Relaxed structures: Pmn21 TaIrTe4(001) on P4/mmm MnPt(110)

1 cell of TaIrTe4(001) on 3 of MnPt(110), with [100] along [001]; the film is strained by −4.4% and −4.4% in the plane and +5.3% along its normal. The learned potential PET-MAD placed the film on the substrate, for up to three pairs of terminations. DFT then relaxed up to 6 Å on each side of the interface, with the rest of the substrate held and the rest of the film rigid, and the same atoms of each slab alone.

The interface (4 Ir, 18 Mn, 18 Pt, 4 Ta and 16 Te atoms), relaxed in r2SCAN+rVV10:
60
Lattice="3.6488 0 0 0 11.9878 0 0 0 38.4" pbc="T T F"
Pt 1.824 0 7.563
Mn 0 1.998 7.563
Pt 1.824 3.996 7.563
Mn 0 5.994 7.563
Pt 1.824 7.992 7.563
Mn 0 9.99 7.563
Mn 0 0 9.561
Pt 1.824 1.998 9.561
Mn 0 3.996 9.561
Pt 1.824 5.994 9.561
Mn 0 7.992 9.561
Pt 1.824 9.99 9.561
Pt 1.824 0 11.559
Mn 0 1.998 11.559
Pt 1.824 3.996 11.559
Mn 0 5.994 11.559
Pt 1.824 7.992 11.559
Mn 0 9.99 11.559
Pt 1.825 5.986 13.536
Pt 1.825 1.982 13.561
Mn 0 3.984 13.552
Mn 0 7.991 13.553
Pt 1.825 9.994 13.558
Mn 0 11.983 13.561
Pt 1.825 3.984 15.536
Mn 0.001 5.985 15.541
Pt 1.825 7.981 15.529
Mn 0.001 2.001 15.6
Mn 0 9.97 15.589
Pt 1.825 11.977 15.57
Mn 0 0.022 17.471
Pt 1.825 5.989 17.451
Pt 1.825 9.957 17.532
Pt 1.825 2.023 17.583
Mn 0.001 3.957 17.562
Mn 0 7.981 17.61
Te 0.006 5.793 19.646
Te 0.008 11.915 20.037
Te 1.83 9.007 20.225
Te 1.83 2.857 20.378
Ir 1.83 5.256 21.691
Ta 0.006 7.499 21.762
Ta 1.831 11.336 21.948
Ir 0.005 1.685 21.977
Te 0.005 4.05 23.173
Te 0.007 9.867 23.449
Te 1.831 6.895 23.761
Te 1.83 1.168 23.89
Te 1.832 9.397 26.848
Te 1.831 3.598 26.892
Te 0.008 0.458 27.313
Te 0.009 6.481 27.502
Ir 0.007 4.169 28.801
Ta 0.008 9.989 28.811
Ta 1.829 1.879 28.934
Ir 1.833 7.707 28.967
Te 1.832 5.388 30.295
Te 1.83 11.407 30.442
Te 0.008 2.463 30.904
Te 0.011 8.299 30.879

The strained slab of Pmn21 TaIrTe4(001) alone (4 Ir, 4 Ta and 16 Te atoms), relaxed in r2SCAN+rVV10:
24
Lattice="3.6488 0 0 0 11.9878 0 0 0 25.6" pbc="T T F"
Te 0.011 11.841 7.252
Te 0.011 5.689 7.355
Te 1.835 8.772 7.725
Te 1.835 2.777 7.883
Ir 1.835 5.078 9.235
Ta 1.835 11.21 9.219
Ir 0.011 1.544 9.334
Ta 0.011 7.409 9.382
Te 0.011 3.844 10.675
Te 0.011 9.849 10.862
Te 1.835 0.958 11.229
Te 1.835 6.749 11.341
Te 1.831 3.55 14.295
Te 1.832 9.349 14.251
Te 0.008 0.41 14.715
Te 0.009 6.434 14.904
Ir 0.007 4.122 16.203
Ta 0.007 9.941 16.213
Ta 1.829 1.831 16.337
Ir 1.833 7.66 16.37
Te 1.832 5.34 17.698
Te 1.83 11.36 17.844
Te 0.008 2.416 18.306
Te 0.01 8.252 18.281
